Relaxed structures from a DFT study of adsorbed atomic H on the (111) surface of Cu (Fm-3m); unreconstructed, with the A step (close-packed, with a square microfacet), on the vicinal (557) surface with terraces 12.4 Å wide, one H per 7.6 Å of step

They can include metastable forms, forms that only their symmetry keeps from distorting, and reference structures, such as a clean host or a free molecule. Many lattices were held, and may come from another functional.

A slab (84 Cu and 1 H atoms), relaxed in PBEsol with the first 42 atoms held:
85
Lattice="7.5721 0 0 3.786 12.5568 0 0 0 23.7" pbc="T T F"
Cu 3.155 8.561 5.507
Cu 5.679 8.561 5.507
Cu 8.203 8.561 5.507
Cu 4.417 10.718 5.866
Cu 6.941 10.718 5.866
Cu 9.465 10.718 5.866
Cu 1.893 0.317 6.224
Cu 4.417 0.317 6.224
Cu 6.941 0.317 6.224
Cu 3.155 2.473 6.583
Cu 5.679 2.473 6.583
Cu 8.203 2.473 6.583
Cu 1.893 4.63 6.942
Cu 4.417 4.63 6.942
Cu 6.941 4.63 6.942
Cu 3.155 6.786 7.301
Cu 5.679 6.786 7.301
Cu 8.203 6.786 7.301
Cu 4.417 8.942 7.659
Cu 6.941 8.942 7.659
Cu 9.465 8.942 7.659
Cu 5.679 11.098 8.018
Cu 8.203 11.098 8.018
Cu 10.727 11.098 8.018
Cu 0.631 0.698 8.377
Cu 3.155 0.698 8.377
Cu 5.679 0.698 8.377
Cu 1.893 2.854 8.736
Cu 4.417 2.854 8.736
Cu 6.941 2.854 8.736
Cu 3.155 5.01 9.094
Cu 5.679 5.01 9.094
Cu 8.203 5.01 9.094
Cu 4.417 7.166 9.453
Cu 6.941 7.166 9.453
Cu 9.465 7.166 9.453
Cu 3.155 9.322 9.812
Cu 5.679 9.322 9.812
Cu 8.203 9.322 9.812
Cu 4.417 11.479 10.171
Cu 6.941 11.479 10.171
Cu 9.465 11.479 10.171
Cu 1.893 1.075 10.509
Cu 4.417 1.074 10.511
Cu 6.942 1.074 10.511
Cu 3.155 3.238 10.863
Cu 5.679 3.237 10.863
Cu 8.203 3.238 10.863
Cu 1.893 5.403 11.237
Cu 4.416 5.403 11.236
Cu 6.942 5.403 11.236
Cu 3.148 7.549 11.619
Cu 5.679 7.544 11.604
Cu 8.21 7.549 11.619
Cu 9.465 9.708 11.925
Cu 4.407 9.705 11.958
Cu 6.951 9.705 11.958
Cu 5.679 11.862 12.303
Cu 8.205 11.853 12.31
Cu 10.726 11.853 12.31
Cu 0.631 1.467 12.641
Cu 3.155 1.467 12.641
Cu 5.679 1.467 12.642
Cu 1.893 3.651 12.983
Cu 4.417 3.651 12.983
Cu 6.941 3.651 12.983
Cu 3.154 5.813 13.427
Cu 5.679 5.804 13.426
Cu 8.204 5.813 13.427
Cu 4.431 7.949 13.73
Cu 6.928 7.949 13.73
Cu 9.465 7.958 13.779
Cu 3.155 10.088 14.122
Cu 5.679 10.099 14.075
Cu 8.203 10.088 14.122
Cu 4.417 12.229 14.423
Cu 6.941 12.229 14.423
Cu 9.465 12.25 14.427
Cu 1.893 1.799 14.763
Cu 4.414 1.803 14.767
Cu 6.944 1.803 14.767
H 9.465 9.248 14.939
Cu 3.155 3.91 15.039
Cu 5.679 3.905 15.041
Cu 8.203 3.91 15.039

A slab (84 Cu and 1 H atoms), relaxed in PBEsol with the first 42 atoms held:
85
Lattice="7.5721 0 0 3.786 12.5568 0 0 0 23.7" pbc="T T F"
Cu 3.155 8.561 5.507
Cu 5.679 8.561 5.507
Cu 8.203 8.561 5.507
Cu 4.417 10.718 5.866
Cu 6.941 10.718 5.866
Cu 9.465 10.718 5.866
Cu 1.893 0.317 6.224
Cu 4.417 0.317 6.224
Cu 6.941 0.317 6.224
Cu 3.155 2.473 6.583
Cu 5.679 2.473 6.583
Cu 8.203 2.473 6.583
Cu 1.893 4.63 6.942
Cu 4.417 4.63 6.942
Cu 6.941 4.63 6.942
Cu 3.155 6.786 7.301
Cu 5.679 6.786 7.301
Cu 8.203 6.786 7.301
Cu 4.417 8.942 7.659
Cu 6.941 8.942 7.659
Cu 9.465 8.942 7.659
Cu 5.679 11.098 8.018
Cu 8.203 11.098 8.018
Cu 10.727 11.098 8.018
Cu 0.631 0.698 8.377
Cu 3.155 0.698 8.377
Cu 5.679 0.698 8.377
Cu 1.893 2.854 8.736
Cu 4.417 2.854 8.736
Cu 6.941 2.854 8.736
Cu 3.155 5.01 9.094
Cu 5.679 5.01 9.094
Cu 8.203 5.01 9.094
Cu 4.417 7.166 9.453
Cu 6.941 7.166 9.453
Cu 9.465 7.166 9.453
Cu 3.155 9.322 9.812
Cu 5.679 9.322 9.812
Cu 8.203 9.322 9.812
Cu 4.417 11.479 10.171
Cu 6.941 11.479 10.171
Cu 9.465 11.479 10.171
Cu 1.893 1.078 10.508
Cu 4.417 1.078 10.508
Cu 6.941 1.078 10.508
Cu 3.153 3.239 10.862
Cu 5.681 3.239 10.862
Cu 8.203 3.237 10.861
Cu 4.417 5.405 11.233
Cu 1.888 5.408 11.252
Cu 6.946 5.408 11.252
Cu 3.147 7.545 11.614
Cu 5.687 7.545 11.614
Cu 8.203 7.545 11.584
Cu 4.417 9.705 11.949
Cu 6.943 9.696 11.956
Cu 9.463 9.696 11.956
Cu 5.679 11.865 12.299
Cu 8.203 11.864 12.3
Cu 10.727 11.865 12.299
Cu 0.631 1.466 12.64
Cu 3.155 1.47 12.641
Cu 5.68 1.47 12.641
Cu 4.417 3.646 12.982
Cu 1.887 3.654 12.986
Cu 6.947 3.654 12.986
Cu 3.171 5.803 13.425
Cu 5.663 5.803 13.425
Cu 8.203 5.812 13.488
Cu 4.417 7.967 13.723
Cu 6.942 7.958 13.768
Cu 9.464 7.958 13.768
Cu 3.154 10.098 14.076
Cu 5.681 10.098 14.076
Cu 8.203 10.119 14.083
Cu 4.417 12.224 14.422
Cu 6.939 12.231 14.427
Cu 9.467 12.231 14.427
H 8.203 7.137 14.594
Cu 1.894 1.79 14.763
Cu 4.417 1.793 14.766
Cu 6.94 1.79 14.763
Cu 3.154 3.897 15.038
Cu 5.68 3.897 15.038
Cu 8.203 3.877 15.06

A slab (84 Cu and 1 H atoms), relaxed in PBEsol with the first 42 atoms held:
85
Lattice="7.5721 0 0 3.786 12.5568 0 0 0 23.7" pbc="T T F"
Cu 3.155 8.561 5.507
Cu 5.679 8.561 5.507
Cu 8.203 8.561 5.507
Cu 4.417 10.718 5.866
Cu 6.941 10.718 5.866
Cu 9.465 10.718 5.866
Cu 1.893 0.317 6.224
Cu 4.417 0.317 6.224
Cu 6.941 0.317 6.224
Cu 3.155 2.473 6.583
Cu 5.679 2.473 6.583
Cu 8.203 2.473 6.583
Cu 1.893 4.63 6.942
Cu 4.417 4.63 6.942
Cu 6.941 4.63 6.942
Cu 3.155 6.786 7.301
Cu 5.679 6.786 7.301
Cu 8.203 6.786 7.301
Cu 4.417 8.942 7.659
Cu 6.941 8.942 7.659
Cu 9.465 8.942 7.659
Cu 5.679 11.098 8.018
Cu 8.203 11.098 8.018
Cu 10.727 11.098 8.018
Cu 0.631 0.698 8.377
Cu 3.155 0.698 8.377
Cu 5.679 0.698 8.377
Cu 1.893 2.854 8.736
Cu 4.417 2.854 8.736
Cu 6.941 2.854 8.736
Cu 3.155 5.01 9.094
Cu 5.679 5.01 9.094
Cu 8.203 5.01 9.094
Cu 4.417 7.166 9.453
Cu 6.941 7.166 9.453
Cu 9.465 7.166 9.453
Cu 3.155 9.322 9.812
Cu 5.679 9.322 9.812
Cu 8.203 9.322 9.812
Cu 4.417 11.479 10.171
Cu 6.941 11.479 10.171
Cu 9.465 11.479 10.171
Cu 1.893 1.078 10.509
Cu 4.417 1.08 10.507
Cu 6.941 1.08 10.507
Cu 3.157 3.238 10.862
Cu 5.679 3.242 10.863
Cu 8.201 3.238 10.862
Cu 1.893 5.4 11.24
Cu 4.406 5.408 11.254
Cu 6.953 5.408 11.254
Cu 3.156 7.545 11.599
Cu 5.679 7.543 11.606
Cu 8.202 7.545 11.599
Cu 4.416 9.707 11.95
Cu 6.942 9.707 11.95
Cu 9.465 9.69 11.96
Cu 5.679 11.865 12.3
Cu 8.206 11.867 12.296
Cu 10.724 11.867 12.296
Cu 0.627 1.463 12.639
Cu 3.159 1.463 12.639
Cu 5.679 1.474 12.641
Cu 1.893 3.631 12.978
Cu 4.411 3.657 12.985
Cu 6.947 3.657 12.985
Cu 5.679 5.812 13.426
Cu 3.16 5.813 13.482
Cu 8.198 5.813 13.482
Cu 4.428 7.975 13.725
Cu 6.93 7.975 13.725
Cu 9.465 7.967 13.763
Cu 3.154 10.103 14.078
Cu 5.679 10.104 14.083
Cu 8.204 10.103 14.078
Cu 4.415 12.224 14.423
Cu 6.943 12.224 14.423
Cu 9.465 12.229 14.425
H 9.465 6.431 14.492
Cu 1.893 1.78 14.762
Cu 4.42 1.789 14.764
Cu 6.938 1.789 14.764
Cu 5.679 3.903 15.035
Cu 3.156 3.869 15.053
Cu 8.202 3.869 15.053

A slab (84 Cu and 1 H atoms), relaxed in PBEsol with the first 42 atoms held:
85
Lattice="7.5721 0 0 3.786 12.5568 0 0 0 23.7" pbc="T T F"
Cu 3.155 8.561 5.507
Cu 5.679 8.561 5.507
Cu 8.203 8.561 5.507
Cu 4.417 10.718 5.866
Cu 6.941 10.718 5.866
Cu 9.465 10.718 5.866
Cu 1.893 0.317 6.224
Cu 4.417 0.317 6.224
Cu 6.941 0.317 6.224
Cu 3.155 2.473 6.583
Cu 5.679 2.473 6.583
Cu 8.203 2.473 6.583
Cu 1.893 4.63 6.942
Cu 4.417 4.63 6.942
Cu 6.941 4.63 6.942
Cu 3.155 6.786 7.301
Cu 5.679 6.786 7.301
Cu 8.203 6.786 7.301
Cu 4.417 8.942 7.659
Cu 6.941 8.942 7.659
Cu 9.465 8.942 7.659
Cu 5.679 11.098 8.018
Cu 8.203 11.098 8.018
Cu 10.727 11.098 8.018
Cu 0.631 0.698 8.377
Cu 3.155 0.698 8.377
Cu 5.679 0.698 8.377
Cu 1.893 2.854 8.736
Cu 4.417 2.854 8.736
Cu 6.941 2.854 8.736
Cu 3.155 5.01 9.094
Cu 5.679 5.01 9.094
Cu 8.203 5.01 9.094
Cu 4.417 7.166 9.453
Cu 6.941 7.166 9.453
Cu 9.465 7.166 9.453
Cu 3.155 9.322 9.812
Cu 5.679 9.322 9.812
Cu 8.203 9.322 9.812
Cu 4.417 11.479 10.171
Cu 6.941 11.479 10.171
Cu 9.465 11.479 10.171
Cu 1.891 1.077 10.505
Cu 4.419 1.077 10.505
Cu 6.941 1.08 10.527
Cu 3.155 3.238 10.858
Cu 5.682 3.236 10.859
Cu 8.2 3.236 10.859
Cu 1.895 5.409 11.233
Cu 4.415 5.409 11.233
Cu 6.941 5.401 11.24
Cu 3.155 7.539 11.613
Cu 5.679 7.544 11.608
Cu 8.203 7.544 11.608
Cu 4.417 9.705 11.951
Cu 6.941 9.707 11.951
Cu 9.465 9.705 11.951
Cu 5.677 11.868 12.299
Cu 8.205 11.868 12.299
Cu 10.727 11.868 12.299
Cu 3.155 1.473 12.635
Cu 0.649 1.476 12.665
Cu 5.661 1.476 12.665
Cu 6.941 3.645 12.978
Cu 1.892 3.658 12.968
Cu 4.418 3.658 12.968
Cu 5.676 5.813 13.428
Cu 8.206 5.813 13.428
Cu 3.155 5.793 13.456
Cu 4.414 7.953 13.734
Cu 6.941 7.956 13.734
Cu 9.468 7.953 13.734
Cu 3.155 10.094 14.079
Cu 5.676 10.087 14.081
Cu 8.206 10.087 14.081
Cu 4.419 12.225 14.421
Cu 6.941 12.209 14.407
Cu 9.464 12.225 14.421
Cu 1.895 1.785 14.82
Cu 4.415 1.785 14.82
Cu 6.941 1.797 14.765
Cu 5.688 3.917 15.025
Cu 8.194 3.917 15.025
Cu 3.155 3.891 15.051
H 3.155 2.374 15.866

A slab (84 Cu and 1 H atoms), relaxed in PBEsol with the first 42 atoms held:
85
Lattice="7.5721 0 0 3.786 12.5568 0 0 0 23.7" pbc="T T F"
Cu 3.155 8.561 5.507
Cu 5.679 8.561 5.507
Cu 8.203 8.561 5.507
Cu 4.417 10.718 5.866
Cu 6.941 10.718 5.866
Cu 9.465 10.718 5.866
Cu 1.893 0.317 6.224
Cu 4.417 0.317 6.224
Cu 6.941 0.317 6.224
Cu 3.155 2.473 6.583
Cu 5.679 2.473 6.583
Cu 8.203 2.473 6.583
Cu 1.893 4.63 6.942
Cu 4.417 4.63 6.942
Cu 6.941 4.63 6.942
Cu 3.155 6.786 7.301
Cu 5.679 6.786 7.301
Cu 8.203 6.786 7.301
Cu 4.417 8.942 7.659
Cu 6.941 8.942 7.659
Cu 9.465 8.942 7.659
Cu 5.679 11.098 8.018
Cu 8.203 11.098 8.018
Cu 10.727 11.098 8.018
Cu 0.631 0.698 8.377
Cu 3.155 0.698 8.377
Cu 5.679 0.698 8.377
Cu 1.893 2.854 8.736
Cu 4.417 2.854 8.736
Cu 6.941 2.854 8.736
Cu 3.155 5.01 9.094
Cu 5.679 5.01 9.094
Cu 8.203 5.01 9.094
Cu 4.417 7.166 9.453
Cu 6.941 7.166 9.453
Cu 9.465 7.166 9.453
Cu 3.155 9.322 9.812
Cu 5.679 9.322 9.812
Cu 8.203 9.322 9.812
Cu 4.417 11.479 10.171
Cu 6.941 11.479 10.171
Cu 9.465 11.479 10.171
Cu 1.893 1.075 10.509
Cu 4.416 1.076 10.507
Cu 6.942 1.076 10.507
Cu 3.159 3.237 10.855
Cu 5.679 3.237 10.855
Cu 8.199 3.237 10.855
Cu 1.893 5.399 11.232
Cu 4.41 5.404 11.249
Cu 6.948 5.404 11.249
Cu 3.152 7.541 11.612
Cu 5.679 7.54 11.608
Cu 8.206 7.541 11.612
Cu 9.465 9.712 11.949
Cu 4.419 9.706 11.951
Cu 6.939 9.706 11.951
Cu 5.679 11.867 12.305
Cu 8.201 11.866 12.302
Cu 10.729 11.866 12.302
Cu 0.627 1.464 12.644
Cu 3.16 1.464 12.644
Cu 5.679 1.462 12.641
Cu 1.893 3.615 12.948
Cu 4.421 3.644 12.972
Cu 6.937 3.644 12.972
Cu 5.679 5.808 13.434
Cu 3.153 5.824 13.459
Cu 8.205 5.824 13.459
Cu 4.421 7.966 13.733
Cu 6.937 7.966 13.733
Cu 9.465 7.984 13.733
Cu 3.156 10.101 14.084
Cu 5.679 10.096 14.085
Cu 8.203 10.101 14.084
Cu 4.414 12.22 14.429
Cu 6.944 12.22 14.429
Cu 9.465 12.235 14.424
H 1.893 5.162 14.682
Cu 1.893 1.773 14.767
Cu 4.408 1.802 14.767
Cu 6.95 1.802 14.767
Cu 3.152 3.905 15.036
Cu 5.679 3.895 15.031
Cu 8.206 3.905 15.036

A slab (84 Cu and 1 H atoms), relaxed in PBEsol with the first 42 atoms held:
85
Lattice="7.5721 0 0 3.786 12.5568 0 0 0 23.7" pbc="T T F"
Cu 3.155 8.561 5.507
Cu 5.679 8.561 5.507
Cu 8.203 8.561 5.507
Cu 4.417 10.718 5.866
Cu 6.941 10.718 5.866
Cu 9.465 10.718 5.866
Cu 1.893 0.317 6.224
Cu 4.417 0.317 6.224
Cu 6.941 0.317 6.224
Cu 3.155 2.473 6.583
Cu 5.679 2.473 6.583
Cu 8.203 2.473 6.583
Cu 1.893 4.63 6.942
Cu 4.417 4.63 6.942
Cu 6.941 4.63 6.942
Cu 3.155 6.786 7.301
Cu 5.679 6.786 7.301
Cu 8.203 6.786 7.301
Cu 4.417 8.942 7.659
Cu 6.941 8.942 7.659
Cu 9.465 8.942 7.659
Cu 5.679 11.098 8.018
Cu 8.203 11.098 8.018
Cu 10.727 11.098 8.018
Cu 0.631 0.698 8.377
Cu 3.155 0.698 8.377
Cu 5.679 0.698 8.377
Cu 1.893 2.854 8.736
Cu 4.417 2.854 8.736
Cu 6.941 2.854 8.736
Cu 3.155 5.01 9.094
Cu 5.679 5.01 9.094
Cu 8.203 5.01 9.094
Cu 4.417 7.166 9.453
Cu 6.941 7.166 9.453
Cu 9.465 7.166 9.453
Cu 3.155 9.322 9.812
Cu 5.679 9.322 9.812
Cu 8.203 9.322 9.812
Cu 4.417 11.479 10.171
Cu 6.941 11.479 10.171
Cu 9.465 11.479 10.171
Cu 1.893 1.076 10.507
Cu 4.417 1.071 10.51
Cu 6.941 1.076 10.507
Cu 3.155 3.23 10.864
Cu 5.679 3.23 10.864
Cu 8.203 3.225 10.868
Cu 1.893 5.394 11.238
Cu 4.417 5.395 11.24
Cu 6.941 5.394 11.238
Cu 3.153 7.535 11.605
Cu 5.681 7.535 11.605
Cu 8.203 7.535 11.602
Cu 4.417 9.693 11.939
Cu 6.927 9.698 11.964
Cu 9.479 9.698 11.964
Cu 8.203 11.847 12.302
Cu 5.68 11.854 12.292
Cu 10.726 11.854 12.292
Cu 3.155 1.453 12.644
Cu 5.68 1.453 12.644
Cu 0.631 1.433 12.657
Cu 1.892 3.634 12.983
Cu 4.417 3.636 12.985
Cu 6.942 3.634 12.983
Cu 3.152 5.789 13.431
Cu 5.682 5.789 13.431
Cu 8.203 5.793 13.43
Cu 4.417 7.922 13.718
Cu 6.94 7.938 13.728
Cu 9.466 7.938 13.728
Cu 3.152 10.067 14.12
Cu 5.682 10.067 14.12
Cu 8.203 10.074 14.076
Cu 6.952 12.219 14.417
Cu 9.454 12.219 14.417
Cu 4.417 12.205 14.465
Cu 1.893 1.779 14.767
Cu 4.417 1.785 14.77
Cu 6.941 1.779 14.767
Cu 3.152 3.886 15.041
Cu 5.682 3.886 15.041
Cu 8.203 3.886 15.042
H 4.417 10.626 15.15

A slab (84 Cu and 1 H atoms), relaxed in PBEsol with the first 42 atoms held:
85
Lattice="7.5721 0 0 3.786 12.5568 0 0 0 23.7" pbc="T T F"
Cu 3.155 8.561 5.507
Cu 5.679 8.561 5.507
Cu 8.203 8.561 5.507
Cu 4.417 10.718 5.866
Cu 6.941 10.718 5.866
Cu 9.465 10.718 5.866
Cu 1.893 0.317 6.224
Cu 4.417 0.317 6.224
Cu 6.941 0.317 6.224
Cu 3.155 2.473 6.583
Cu 5.679 2.473 6.583
Cu 8.203 2.473 6.583
Cu 1.893 4.63 6.942
Cu 4.417 4.63 6.942
Cu 6.941 4.63 6.942
Cu 3.155 6.786 7.301
Cu 5.679 6.786 7.301
Cu 8.203 6.786 7.301
Cu 4.417 8.942 7.659
Cu 6.941 8.942 7.659
Cu 9.465 8.942 7.659
Cu 5.679 11.098 8.018
Cu 8.203 11.098 8.018
Cu 10.727 11.098 8.018
Cu 0.631 0.698 8.377
Cu 3.155 0.698 8.377
Cu 5.679 0.698 8.377
Cu 1.893 2.854 8.736
Cu 4.417 2.854 8.736
Cu 6.941 2.854 8.736
Cu 3.155 5.01 9.094
Cu 5.679 5.01 9.094
Cu 8.203 5.01 9.094
Cu 4.417 7.166 9.453
Cu 6.941 7.166 9.453
Cu 9.465 7.166 9.453
Cu 3.155 9.322 9.812
Cu 5.679 9.322 9.812
Cu 8.203 9.322 9.812
Cu 4.417 11.479 10.171
Cu 6.941 11.479 10.171
Cu 9.465 11.479 10.171
Cu 1.893 1.079 10.51
Cu 4.414 1.081 10.514
Cu 6.944 1.081 10.514
Cu 3.158 3.239 10.858
Cu 5.679 3.242 10.873
Cu 8.2 3.239 10.858
Cu 1.893 5.416 11.233
Cu 4.42 5.405 11.239
Cu 6.938 5.405 11.239
Cu 3.157 7.546 11.607
Cu 5.679 7.545 11.61
Cu 8.202 7.546 11.607
Cu 4.418 9.71 11.952
Cu 6.94 9.71 11.952
Cu 9.465 9.709 11.952
Cu 5.679 11.873 12.301
Cu 8.203 11.872 12.301
Cu 10.728 11.872 12.301
Cu 5.679 1.477 12.642
Cu 0.64 1.486 12.66
Cu 3.146 1.486 12.66
Cu 1.893 3.671 12.955
Cu 4.404 3.659 12.995
Cu 6.954 3.659 12.995
Cu 3.157 5.81 13.436
Cu 5.679 5.817 13.439
Cu 8.201 5.81 13.436
Cu 4.416 7.963 13.736
Cu 6.942 7.963 13.736
Cu 9.465 7.958 13.732
Cu 3.157 10.1 14.081
Cu 5.679 10.099 14.082
Cu 8.201 10.1 14.081
Cu 4.421 12.236 14.423
Cu 6.937 12.236 14.423
Cu 9.465 12.222 14.424
Cu 1.893 1.805 14.825
Cu 4.434 1.793 14.764
Cu 6.924 1.793 14.764
Cu 5.679 3.917 15.032
Cu 3.153 3.9 15.069
Cu 8.205 3.9 15.069
H 1.893 3.153 15.969
